Relaxed structures from a DFT study of a C dangling bond (backed by three Si) near the interface of SiO2 on the polar faces of 4H-SiC

They can include metastable forms and reference structures, such as a clean host or a free molecule. Learned potentials proposed many of the starting structures, and made any amorphous part.

A reaction's end (C91H8O63Si120), relaxed in r2SCAN:
282
Lattice="11.0972 0 0 -0.4268 11.089 0 -0.8096 0.6209 25.9901" pbc="T T T"
C 4.056 4.632 0.495
C 4.922 1.631 0.633
C 3.169 7.618 0.631
C 7.968 1.027 0.722
C 0.966 5.305 0.72
C 6.158 6.856 0.692
C 8.279 9.021 0.69
C 2.303 10.549 0.748
C 10.854 0.095 0.762
C 1.882 2.382 0.754
C 10.016 3.047 0.779
C 7.037 3.883 0.765
C 9.18 6.056 0.809
C 0.182 8.294 0.765
C 5.301 9.81 0.777
Si 3.62 2.9 1.231
Si 2.744 5.85 1.167
Si 6.6 2.168 1.328
Si 5.738 5.123 1.285
Si 7.859 7.313 1.344
Si 4.872 8.076 1.331
Si 1.822 8.78 1.314
Si 7.039 10.307 1.269
Si 1.457 0.663 1.376
Si 0.604 3.59 1.381
Si 8.74 4.319 1.394
Si -0.214 6.648 1.379
Si 10.031 9.436 1.354
Si 4.032 11.035 1.358
Si 9.632 1.361 1.494
C 2.748 5.838 3.12
C 6.594 2.142 3.219
C 3.618 2.894 3.156
C 5.727 5.105 3.186
C 7.875 7.314 3.227
C 4.879 8.066 3.213
C 1.913 8.803 3.227
C 7.032 10.305 3.186
C 4.03 11.03 3.232
C 1.466 0.661 3.25
C 9.601 1.382 3.325
C 0.617 3.604 3.258
C 8.733 4.346 3.263
C -0.23 6.56 3.268
C 9.989 9.523 3.257
Si 3.181 1.173 3.85
Si 5.31 3.381 3.833
Si 2.337 4.124 3.816
Si 7.439 5.59 3.848
Si 4.445 6.336 3.817
Si 1.484 7.071 3.835
Si 6.592 8.563 3.832
Si 6.169 0.422 3.852
Si 0.209 1.891 3.914
Si 8.297 2.626 3.885
Si 10.445 4.848 3.882
Si 9.588 7.799 3.876
Si 3.601 9.297 3.859
Si 0.615 10.011 3.869
Si 8.727 10.741 3.894
C 6.168 0.413 5.747
C 5.313 3.375 5.737
C 2.342 4.121 5.73
C 7.441 5.591 5.742
C 4.453 6.338 5.724
C 1.491 7.069 5.741
C 6.59 8.561 5.734
C 3.182 1.168 5.754
C 0.2 1.892 5.79
C 8.295 2.626 5.767
C 10.441 4.844 5.767
C 9.584 7.803 5.766
C 3.61 9.3 5.758
C 0.62 10.026 5.77
C 8.72 10.753 5.779
Si 1.48 0.662 6.4
Si 9.577 1.391 6.385
Si 6.584 2.133 6.375
Si 3.612 2.889 6.382
Si 0.638 3.625 6.378
Si 8.728 4.357 6.37
Si 5.729 5.107 6.357
Si 2.76 5.842 6.377
Si -0.218 6.574 6.367
Si 7.866 7.324 6.36
Si 4.885 8.063 6.369
Si 1.906 8.793 6.383
Si 10.009 9.527 6.394
Si 7.014 10.274 6.393
Si 4.036 11.021 6.387
C 5.726 5.109 8.244
C -0.213 6.58 8.249
C 7.862 7.33 8.24
C 1.479 0.668 8.293
C 9.577 1.39 8.261
C 6.581 2.125 8.261
C 3.613 2.884 8.285
C 0.644 3.626 8.26
C 8.73 4.356 8.251
C 2.759 5.84 8.28
C 4.886 8.062 8.268
C 1.907 8.795 8.28
C 10.011 9.534 8.284
C 7.013 10.278 8.289
C 4.034 11.019 8.288
Si 6.992 3.857 8.841
Si 9.162 6.113 8.831
Si 7.874 0.916 8.918
Si 4.882 1.65 8.94
Si 1.909 2.399 8.926
Si 10.039 3.106 8.854
Si 4.033 4.607 8.918
Si 1.052 5.345 8.912
Si 6.164 6.83 8.892
Si 3.188 7.565 8.918
Si 0.198 8.299 8.904
Si 8.296 9.044 8.906
Si 5.308 9.782 8.924
Si 2.331 10.521 8.918
Si -0.664 11.264 8.911
C 10.05 3.095 10.718
C 6.984 3.848 10.695
C 9.161 6.119 10.683
C 7.878 0.922 10.833
C 1.907 2.408 10.836
C 4.037 4.609 10.83
C 1.051 5.343 10.826
C 6.166 6.829 10.793
C 3.193 7.568 10.828
C 0.193 8.295 10.799
C 8.295 9.045 10.806
C 5.309 9.784 10.833
C 2.327 10.524 10.811
C -0.668 11.273 10.807
C 4.88 1.65 10.873
Si 8.732 4.355 11.113
Si 1.472 0.675 11.419
Si 5.77 5.092 11.398
Si -0.258 6.561 11.407
Si 7.881 7.3 11.4
Si 1.897 8.799 11.429
Si 10.013 9.542 11.407
Si 9.587 1.425 11.46
Si 6.605 2.164 11.458
Si 3.601 2.9 11.506
Si 0.604 3.621 11.463
Si 2.764 5.844 11.461
Si 4.901 8.06 11.472
Si 7.02 10.279 11.451
Si 4.021 10.998 11.487
C 8.738 4.339 12.838
C 1.476 0.677 13.281
C 5.814 5.08 13.283
C -0.285 6.535 13.314
C 7.9 7.272 13.302
C 1.879 8.796 13.308
C 10.016 9.559 13.281
C 7.02 10.28 13.345
C 9.584 1.453 13.443
C 6.619 2.177 13.395
C 0.565 3.626 13.423
C 2.783 5.859 13.37
C 4.919 8.055 13.421
C 4.019 10.981 13.414
C 3.583 2.92 13.475
Si 7.636 5.438 13.814
Si 8.355 2.879 13.895
Si 10.195 4.793 13.866
Si 4.553 6.299 13.934
Si 1.421 7.072 13.91
Si 9.596 7.816 13.867
Si 0.618 10.044 13.901
Si 8.729 10.779 13.945
Si 6.168 0.429 13.977
Si 3.162 1.147 13.977
Si 0.224 1.874 14.007
Si 5.347 3.413 13.974
Si 6.663 8.528 13.983
Si 3.557 9.217 14.047
Si 2.248 4.196 14.051
C 8.718 4.407 15.164
H 1.265 7.145 15.359
O 9.539 7.951 15.502
O 6.055 0.441 15.597
O 2.956 1.027 15.613
O 5.51 3.624 15.611
O 4.785 6.165 15.568
O 6.991 8.571 15.621
O 0.671 10.21 15.552
O 8.737 10.527 15.582
O 0.425 1.658 15.673
O 1.998 4.484 15.671
O 3.333 8.947 15.671
Si 1.529 0.544 16.238
Si 8.491 9.017 16.152
H 8.699 4.448 16.25
Si 5.184 4.915 16.532
H 10.389 1.741 17.102
Si 2.401 5.136 17.106
O 2.451 6.753 17.118
Si 3.092 8.248 17.129
Si 6.211 0.761 17.157
O 7.433 1.802 17.333
O 3.88 4.569 17.428
O 6.274 5.292 17.662
O 8.767 8.976 17.725
O 4.871 1.466 17.759
O 4.555 8.185 17.808
O 1.212 11.499 17.845
O 6.078 10.423 17.886
O 10.002 1.53 17.965
O 2.106 9.108 18.092
O 1.49 4.581 18.326
Si 8.598 2.166 18.392
O 8.725 3.786 18.527
O 8.956 6.496 18.711
Si 5.585 9.081 18.656
Si 8.405 8.002 18.959
Si 1.492 10.33 18.958
O 6.796 8.096 19.081
Si 4.554 2.232 19.157
O 2.992 2.619 19.311
Si 5.88 5.054 19.257
O 5.491 3.498 19.422
Si 8.698 5.09 19.49
Si 1.875 3.724 19.66
H 4.83 5.95 19.73
O 0.094 10.008 19.707
O 8.156 1.47 19.791
O 4.857 9.566 20.002
O 7.225 5.249 20.14
O 0.525 3.012 20.212
O 2.513 10.691 20.185
O 4.981 1.18 20.301
O 9.084 8.579 20.307
O 9.793 4.883 20.654
Si 4.068 10.784 20.684
Si 10.091 9.713 20.844
O 2.413 4.707 20.864
Si 8.66 1.194 21.292
Si -0.518 3.625 21.307
O 9.257 11.011 21.328
O 9.527 2.49 21.748
O 0.997 6.745 21.739
O 7.349 0.952 22.229
Si 1.635 5.301 22.164
O -0.263 9.118 22.198
O 4.512 10.694 22.24
O 0.411 4.253 22.499
Si 0.16 7.646 22.794
Si 5.62 11.54 23.087
O 9.925 6.814 23.207
O 2.53 5.573 23.484
H -0.11 10.405 23.551
O 5.217 1.591 23.85
O 1.141 7.892 24.047
O 8.876 4.424 24.06
O 4.008 3.693 24.185
O -0.02 11.129 24.23
O 2.597 1.546 24.345
O 9.847 2.02 24.331
O 5.074 5.97 24.304
O 3.93 8.166 24.27
O 6.664 8.242 24.257
O 2.35 10.069 24.292
O 8.678 10.394 24.285
O 6.15 10.65 24.31
Si 9.57 5.87 24.475
Si 3.655 5.186 24.597
Si 4.048 2.212 24.749
Si 5.32 7.495 24.819
Si 2.434 8.517 24.787
Si 7.3 9.654 24.838
Si 1.557 11.28 24.938
Si 9.55 11.611 24.933
Si 8.839 3.117 25.042
O 7.51 2.09 25.304
O -0.108 5.669 25.275
O 8.454 6.667 25.339
H 0.99 3.025 25.649
H 6.27 4.504 25.66
H 4.467 10.437 25.674

A reaction's end (C91H8O63Si120), relaxed in HSE06:
282
Lattice="11.0972 0 0 -0.4268 11.089 0 -0.8096 0.6209 25.9901" pbc="T T T"
C 4.067 4.632 0.512
C 3.176 7.63 0.634
C 4.941 1.637 0.674
C 6.156 6.871 0.733
C 8.281 9.053 0.724
C 10.861 0.121 0.786
C 7.971 1.052 0.754
C 1.891 2.39 0.78
C 10.019 3.061 0.801
C 7.038 3.897 0.793
C 0.975 5.312 0.751
C 9.182 6.078 0.82
C 0.186 8.31 0.791
C 5.313 9.826 0.804
C 2.323 10.569 0.772
Si 2.759 5.864 1.18
Si 3.631 2.899 1.255
Si 5.736 5.129 1.315
Si 1.835 8.811 1.319
Si 7.038 10.337 1.306
Si 1.467 0.665 1.398
Si 6.602 2.179 1.373
Si 0.614 3.589 1.408
Si 8.742 4.317 1.409
Si -0.192 6.672 1.402
Si 7.851 7.351 1.373
Si 4.864 8.101 1.357
Si 10.045 9.472 1.373
Si 4.03 11.044 1.383
Si 9.645 1.363 1.518
C 2.755 5.849 3.129
C 3.625 2.904 3.176
C 5.73 5.117 3.207
C 7.883 7.326 3.24
C 4.882 8.079 3.233
C 1.919 8.815 3.238
C 7.037 10.321 3.212
C 1.473 0.674 3.275
C 9.606 1.397 3.348
C 6.599 2.157 3.252
C 0.622 3.614 3.277
C 8.739 4.364 3.271
C -0.229 6.569 3.28
C 9.995 9.538 3.275
C 4.039 11.042 3.258
Si 2.345 4.134 3.829
Si 4.447 6.349 3.832
Si 1.492 7.085 3.842
Si 6.594 8.58 3.847
Si 6.171 0.434 3.876
Si 3.187 1.182 3.868
Si 0.216 1.899 3.932
Si 8.303 2.638 3.901
Si 5.312 3.391 3.855
Si 10.451 4.857 3.896
Si 7.441 5.601 3.862
Si 9.597 7.816 3.888
Si 3.603 9.312 3.876
Si 0.623 10.024 3.882
Si 8.734 10.755 3.913
C 2.346 4.131 5.738
C 7.444 5.602 5.749
C 4.455 6.349 5.733
C 1.494 7.077 5.744
C 6.594 8.57 5.742
C 6.172 0.423 5.763
C 3.187 1.178 5.768
C 0.203 1.902 5.803
C 8.299 2.639 5.778
C 5.315 3.386 5.751
C 10.444 4.853 5.775
C 9.587 7.812 5.773
C 3.612 9.31 5.77
C 0.625 10.034 5.78
C 8.724 10.763 5.791
Si 1.484 0.671 6.407
Si 9.581 1.401 6.392
Si 6.588 2.143 6.383
Si 3.614 2.898 6.391
Si 0.642 3.634 6.384
Si 8.731 4.367 6.376
Si 5.731 5.117 6.364
Si 2.762 5.851 6.382
Si -0.213 6.584 6.37
Si 7.869 7.334 6.364
Si 4.887 8.073 6.375
Si 1.909 8.802 6.389
Si 10.014 9.537 6.4
Si 7.018 10.284 6.402
Si 4.039 11.031 6.397
C 5.728 5.118 8.245
C -0.21 6.587 8.246
C 7.863 7.338 8.239
C 1.481 0.675 8.296
C 9.578 1.397 8.262
C 6.582 2.132 8.264
C 3.615 2.891 8.288
C 0.647 3.634 8.26
C 8.732 4.363 8.253
C 2.76 5.848 8.28
C 4.889 8.069 8.269
C 1.909 8.801 8.28
C 10.013 9.54 8.284
C 7.015 10.285 8.291
C 4.036 11.027 8.292
Si 6.992 3.864 8.837
Si 9.165 6.121 8.825
Si 7.875 0.923 8.918
Si 4.883 1.657 8.942
Si 1.911 2.406 8.926
Si 10.042 3.111 8.85
Si 4.034 4.614 8.918
Si 1.054 5.352 8.911
Si 6.166 6.837 8.889
Si 3.19 7.571 8.916
Si 0.199 8.306 8.901
Si 8.298 9.051 8.904
Si 5.309 9.789 8.924
Si 2.333 10.527 8.916
Si -0.663 11.271 8.909
C 10.053 3.098 10.709
C 6.983 3.852 10.686
C 9.163 6.125 10.672
C 7.877 0.927 10.826
C 1.908 2.414 10.83
C 4.038 4.614 10.823
C 1.052 5.347 10.819
C 6.166 6.834 10.785
C 3.193 7.572 10.82
C 0.194 8.299 10.79
C 8.295 9.049 10.797
C 5.309 9.788 10.827
C 2.327 10.528 10.804
C -0.669 11.278 10.799
C 4.879 1.655 10.869
Si 8.732 4.359 11.09
Si 1.471 0.679 11.406
Si 5.771 5.097 11.387
Si -0.258 6.565 11.395
Si 7.882 7.303 11.386
Si 1.897 8.803 11.416
Si 10.013 9.546 11.393
Si 7.02 10.283 11.439
Si 9.586 1.429 11.453
Si 6.605 2.169 11.45
Si 3.6 2.906 11.499
Si 0.603 3.626 11.455
Si 2.764 5.847 11.452
Si 4.901 8.064 11.463
Si 4.021 11.002 11.479
C 8.737 4.34 12.813
C 1.473 0.681 13.262
C 5.816 5.084 13.267
C -0.286 6.533 13.294
C 7.9 7.271 13.28
C 1.877 8.798 13.289
C 10.014 9.559 13.262
C 7.019 10.282 13.327
C 9.58 1.454 13.428
C 6.619 2.18 13.381
C 0.561 3.628 13.406
C 2.782 5.861 13.356
C 4.918 8.057 13.404
C 4.017 10.982 13.402
C 3.58 2.925 13.46
Si 10.192 4.794 13.841
Si 7.637 5.438 13.789
Si 9.595 7.815 13.842
Si 8.354 2.884 13.871
Si 4.553 6.3 13.918
Si 1.419 7.074 13.89
Si 0.616 10.047 13.877
Si 8.727 10.776 13.928
Si 6.168 0.431 13.961
Si 3.158 1.15 13.958
Si 0.22 1.875 13.988
Si 5.347 3.417 13.957
Si 2.243 4.198 14.037
Si 6.662 8.527 13.956
Si 3.553 9.216 14.029
C 8.719 4.408 15.13
H 1.259 7.146 15.337
O 4.785 6.162 15.548
O 9.538 7.943 15.473
O 0.666 10.214 15.521
O 6.064 0.442 15.578
O 2.944 1.031 15.588
O 0.417 1.658 15.649
O 5.507 3.631 15.588
O 6.989 8.56 15.587
O 3.322 8.937 15.647
O 8.733 10.51 15.559
O 1.983 4.484 15.653
Si 8.485 8.999 16.121
Si 1.519 0.545 16.207
H 8.702 4.448 16.215
Si 5.174 4.914 16.513
Si 6.204 0.749 17.141
H 10.378 1.753 17.095
Si 2.387 5.134 17.088
O 2.43 6.747 17.086
Si 3.063 8.243 17.103
O 7.435 1.77 17.336
O 3.866 4.57 17.399
O 4.869 1.47 17.724
O 6.253 5.277 17.654
O 8.74 8.934 17.691
O 4.515 8.185 17.797
O 1.204 11.492 17.808
O 6.04 10.408 17.866
O 10.002 1.542 17.958
O 2.061 9.094 18.049
O 1.493 4.589 18.322
Si 8.59 2.147 18.397
O 8.693 3.768 18.527
Si 5.556 9.07 18.64
O 8.923 6.469 18.719
Si 8.372 7.981 18.935
Si 1.454 10.316 18.918
O 6.762 8.077 19.048
Si 4.526 2.218 19.122
Si 5.848 5.038 19.244
O 2.962 2.592 19.255
O 5.446 3.488 19.412
Si 8.665 5.065 19.495
Si 1.864 3.7 19.638
O 0.047 10.011 19.639
H 4.803 5.941 19.715
O 8.158 1.446 19.792
O 4.84 9.553 19.991
O 7.187 5.224 20.137
O 2.484 10.66 20.14
O 0.504 3.01 20.182
O 4.941 1.16 20.259
O 9.037 8.58 20.266
Si 4.028 10.77 20.649
O 9.748 4.841 20.668
Si 10.084 9.677 20.808
O 2.429 4.624 20.872
Si 8.661 1.143 21.29
Si -0.536 3.586 21.293
O 9.237 10.958 21.313
O 9.529 2.441 21.742
O 1.063 6.667 21.752
O -0.225 9.001 22.055
O 7.335 0.906 22.218
Si 1.659 5.216 22.172
O 4.466 10.7 22.205
O 0.396 4.211 22.489
Si 0.24 7.638 22.753
Si 5.601 11.487 23.058
O 9.996 6.796 23.215
O 2.547 5.437 23.507
O 5.255 1.509 23.911
O 1.229 7.889 24
O 8.865 4.434 24.102
O 6.113 10.486 24.215
O 9.784 2.035 24.348
O 4.197 3.69 24.255
O 5.068 6.017 24.326
O 3.983 8.254 24.292
O 2.381 10.13 24.348
O 8.686 10.439 24.333
O 0.017 11.283 24.323
O 2.648 1.595 24.389
Si 9.676 5.807 24.428
O 6.806 8.141 24.396
Si 3.691 5.149 24.623
Si 4.103 2.193 24.787
H 7.785 7.252 24.814
Si 2.455 8.584 24.786
Si 5.295 7.52 24.878
Si 7.342 9.717 24.879
Si 1.503 11.335 24.926
Si 9.665 11.629 24.924
Si 8.814 3.101 25.08
O -0.092 5.687 25.321
O 8.5 6.673 25.312
O 7.464 2.126 25.36
H 1.003 3.014 25.676
H 6.252 4.489 25.69
H 4.471 10.459 25.702
